Relaxed crystal structures

ZrPdZn (P63/mmc), relaxed in r2SCAN:
{"group": "P6_3/mmc", "cell": {"a": 4.527, "c": 5.621}, "sites": [["Zr", "2a", 0, 0, 0], ["Pd", "2c", "1/3", "2/3", 0.25], ["Zn", "2d", "1/3", "2/3", 0.75]]}

PtZnSi (F-43m), relaxed in r2SCAN:
{"group": "F-43m", "cell": {"a": 5.804}, "sites": [["Pt", "4c", 0.25, 0.25, 0.25], ["Zn", "4a", 0, 0, 0], ["Si", "4b", 0.5, 0.5, 0.5]]}

PtZnSn (F-43m), relaxed in r2SCAN:
{"group": "F-43m", "cell": {"a": 6.164}, "sites": [["Pt", "4c", 0.25, 0.25, 0.25], ["Zn", "4a", 0, 0, 0], ["Sn", "4b", 0.5, 0.5, 0.5]]}

Ru3Zn2Si (P-3m1), relaxed in r2SCAN:
{"group": "P-3m1", "cell": {"a": 4.182, "c": 5.148}, "sites": [["Si", "1a", 0, 0, 0], ["Zn", "2d", "1/3", "2/3", 0.3519], ["Ru", "1b", 0, 0, 0.5], ["Ru", "2d", "1/3", "2/3", 0.854]]}

Ir12Zn7Al4Si (P-3m1), relaxed in r2SCAN:
{"group": "P-3m1", "cell": {"a": 4.227, "c": 20.755}, "sites": [["Si", "1a", 0, 0, 0], ["Zn", "1b", 0, 0, 0.5], ["Zn", "2d", "1/3", "2/3", 0.0865], ["Zn", "2d", "1/3", "2/3", 0.3333], ["Zn", "2d", "1/3", "2/3", 0.8354], ["Al", "2d", "1/3", "2/3", 0.5836], ["Al", "2c", 0, 0, 0.2496], ["Ir", "2c", 0, 0, 0.1204], ["Ir", "2c", 0, 0, 0.3748], ["Ir", "2d", "1/3", "2/3", 0.209], ["Ir", "2d", "1/3", "2/3", 0.4583], ["Ir", "2d", "1/3", "2/3", 0.7087], ["Ir", "2d", "1/3", "2/3", 0.9625]]}

Ir24Zn13Si11 (P-3m1), relaxed in r2SCAN:
{"group": "P-3m1", "cell": {"a": 8.4, "c": 10.296}, "sites": [["Zn", "1a", 0, 0, 0], ["Si", "3e", 0.5, 0, 0], ["Zn", "1b", 0, 0, 0.5], ["Zn", "3f", 0.5, 0, 0.5], ["Zn", "2d", "1/3", "2/3", 0.8304], ["Zn", "6i", 0.1632, 0.8368, 0.1634], ["Si", "2d", "1/3", "2/3", 0.3319], ["Si", "6i", 0.8335, 0.1665, 0.3329], ["Ir", "2c", 0, 0, 0.258], ["Ir", "6i", 0.4987, 0.5013, 0.2515], ["Ir", "6i", 0.1674, 0.8326, 0.4171], ["Ir", "6i", 0.172, 0.828, 0.9143], ["Ir", "2d", "1/3", "2/3", 0.5828], ["Ir", "2d", "1/3", "2/3", 0.0863]]}

Ir36Zn21Al12Si3H (Cm), no spin, relaxed in r2SCAN:
{"group": "Cm", "cell": {"a": 7.34, "b": 12.686, "c": 20.791, "beta": 89.96}, "sites": [["H", "2a", 0.7954, 0, 0.0981], ["Si", "2a", 0.0069, 0, -0.0027], ["Si", "4b", -0.0014, 0.3312, -0.0009], ["Zn", "2a", -0.0001, 0, 0.5004], ["Zn", "4b", 0, 0.3334, 0.5002], ["Al", "2a", -0.002, 0, 0.2516], ["Al", "4b", 0, 0.3336, 0.2502], ["Al", "2a", 0.0004, 0, 0.7497], ["Al", "4b", -0.0001, 0.3332, 0.75], ["Ir", "2a", 0.0092, 0, 0.1234], ["Ir", "4b", 0.0017, 0.3342, 0.12], ["Ir", "2a", 0.001, 0, 0.8781], ["Ir", "4b", 0.0003, 0.3331, 0.8793], ["Ir", "2a", -0.0004, 0, 0.3756], ["Ir", "4b", 0, 0.3335, 0.3753], ["Ir", "2a", 0.0001, 0, 0.6251], ["Ir", "4b", 0, 0.3333, 0.6251], ["Zn", "2a", 0.3353, 0, 0.0862], ["Zn", "4b", 0.3355, 0.3311, 0.0866], ["Zn", "2a", 0.332, 0, 0.334], ["Zn", "4b", 0.3336, 0.333, 0.334], ["Zn", "2a", 0.3343, 0, 0.8346], ["Zn", "4b", 0.3333, 0.3332, 0.8349], ["Al", "2a", 0.3333, 0, 0.5836], ["Al", "4b", 0.3334, 0.3333, 0.5836], ["Ir", "2a", 0.3282, 0, 0.2097], ["Ir", "4b", 0.3351, 0.3337, 0.2096], ["Ir", "2a", 0.3329, 0, 0.4586], ["Ir", "4b", 0.3334, 0.3333, 0.4586], ["Ir", "2a", 0.3336, 0, 0.7084], ["Ir", "4b", 0.3334, 0.3333, 0.7085], ["Ir", "2a", 0.3331, 0, 0.9613], ["Ir", "4b", 0.334, 0.3346, 0.9625], ["Zn", "2a", 0.6679, 0, 0.9113], ["Zn", "4b", 0.6672, 0.333, 0.9129], ["Zn", "2a", 0.6667, 0, 0.6663], ["Zn", "4b", 0.6667, 0.3333, 0.6665], ["Zn", "2a", 0.6566, 0, 0.171], ["Zn", "4b", 0.6687, 0.331, 0.165], ["Al", "2a", 0.6663, 0, 0.4177], ["Al", "4b", 0.6667, 0.3332, 0.4168], ["Ir", "2a", 0.6669, 0, 0.79], ["Ir", "4b", 0.6667, 0.3334, 0.7906], ["Ir", "2a", 0.6666, 0, 0.542], ["Ir", "4b", 0.6667, 0.3333, 0.5419], ["Ir", "2a", 0.6658, 0, 0.2935], ["Ir", "4b", 0.6665, 0.333, 0.2916], ["Ir", "2a", 0.6564, 0, 0.0342], ["Ir", "4b", 0.6668, 0.3342, 0.0372]]}

IrPt5Zn3Al3 (P3m1), relaxed in MS2:
{"group": "P3m1", "cell": {"a": 4.28, "c": 10.498}, "sites": [["Al", "1a", 0, 0, 0.002], ["Zn", "1a", 0, 0, 0.4998], ["Ir", "1a", 0, 0, 0.2506], ["Pt", "1a", 0, 0, 0.7507], ["Zn", "1b", "1/3", "2/3", 0.1677], ["Al", "1b", "1/3", "2/3", 0.6679], ["Pt", "1b", "1/3", "2/3", 0.4135], ["Pt", "1b", "1/3", "2/3", 0.9201], ["Al", "1c", "2/3", "1/3", 0.3322], ["Zn", "1c", "2/3", "1/3", 0.8335], ["Pt", "1c", "2/3", "1/3", 0.5806], ["Pt", "1c", "2/3", "1/3", 0.0873]]}

Ir9Zn5GaSi3 (P3m1), relaxed in r2SCAN:
{"group": "P3m1", "cell": {"a": 4.21, "c": 15.508}, "sites": [["Ga", "1a", 0, 0, -0.0002], ["Zn", "1a", 0, 0, 0.3333], ["Zn", "1a", 0, 0, 0.6612], ["Ir", "1a", 0, 0, 0.1724], ["Ir", "1a", 0, 0, 0.4934], ["Ir", "1a", 0, 0, 0.829], ["Zn", "1b", "1/3", "2/3", 0.1093], ["Si", "1b", "1/3", "2/3", 0.446], ["Si", "1b", "1/3", "2/3", 0.777], ["Ir", "1b", "1/3", "2/3", 0.279], ["Ir", "1b", "1/3", "2/3", 0.61], ["Ir", "1b", "1/3", "2/3", 0.9402], ["Si", "1c", "2/3", "1/3", 0.2231], ["Zn", "1c", "2/3", "1/3", 0.5601], ["Zn", "1c", "2/3", "1/3", 0.8927], ["Ir", "1c", "2/3", "1/3", 0.388], ["Ir", "1c", "2/3", "1/3", 0.7276], ["Ir", "1c", "2/3", "1/3", 0.062]]}

Ir9Zn5GaSi3 (P4mm), relaxed in r2SCAN:
{"group": "P4mm", "cell": {"a": 2.961, "c": 27.336}, "sites": [["Ga", "1a", 0, 0, -0.0008], ["Zn", "1a", 0, 0, 0.11], ["Si", "1a", 0, 0, 0.2217], ["Zn", "1a", 0, 0, 0.3331], ["Si", "1a", 0, 0, 0.4447], ["Zn", "1a", 0, 0, 0.5566], ["Zn", "1a", 0, 0, 0.6643], ["Si", "1a", 0, 0, 0.7764], ["Zn", "1a", 0, 0, 0.8884], ["Ir", "1b", 0.5, 0.5, 0.0543], ["Ir", "1b", 0.5, 0.5, 0.1713], ["Ir", "1b", 0.5, 0.5, 0.2735], ["Ir", "1b", 0.5, 0.5, 0.3925], ["Ir", "1b", 0.5, 0.5, 0.4946], ["Ir", "1b", 0.5, 0.5, 0.6104], ["Ir", "1b", 0.5, 0.5, 0.7258], ["Ir", "1b", 0.5, 0.5, 0.8277], ["Ir", "1b", 0.5, 0.5, 0.9443]]}

Ir9Zn5GaSi3 (P-6m2), relaxed in r2SCAN:
{"group": "P-6m2", "cell": {"a": 4.143, "c": 16.569}, "sites": [["Ir", "2g", 0, 0, 0.0851], ["Ir", "2g", 0, 0, 0.2513], ["Ir", "2g", 0, 0, 0.4169], ["Ir", "1c", "1/3", "2/3", 0], ["Si", "1e", "2/3", "1/3", 0], ["Si", "2h", "1/3", "2/3", 0.1549], ["Ir", "2i", "2/3", "1/3", 0.1672], ["Zn", "2h", "1/3", "2/3", 0.3352], ["Zn", "2i", "2/3", "1/3", 0.3289], ["Zn", "1d", "1/3", "2/3", 0.5], ["Ga", "1f", "2/3", "1/3", 0.5]]}

Ir9Zn5GaSi3 (Amm2), relaxed in r2SCAN:
{"group": "Amm2", "cell": {"a": 2.96, "b": 4.24, "c": 38.151}, "sites": [["Ga", "2a", 0, 0, 0], ["Si", "2a", 0, 0, 0.1117], ["Si", "2a", 0, 0, 0.2218], ["Zn", "2a", 0, 0, 0.3302], ["Zn", "2a", 0, 0, 0.4449], ["Zn", "2a", 0, 0, 0.5551], ["Zn", "2a", 0, 0, 0.667], ["Zn", "2a", 0, 0, 0.7807], ["Si", "2a", 0, 0, 0.8889], ["Ir", "2b", 0.5, 0, 0.0601], ["Ir", "2b", 0.5, 0, 0.1666], ["Ir", "2b", 0.5, 0, 0.2726], ["Ir", "2b", 0.5, 0, 0.3885], ["Ir", "2b", 0.5, 0, 0.5003], ["Ir", "2b", 0.5, 0, 0.6122], ["Ir", "2b", 0.5, 0, 0.7216], ["Ir", "2b", 0.5, 0, 0.8376], ["Ir", "2b", 0.5, 0, 0.9409]]}
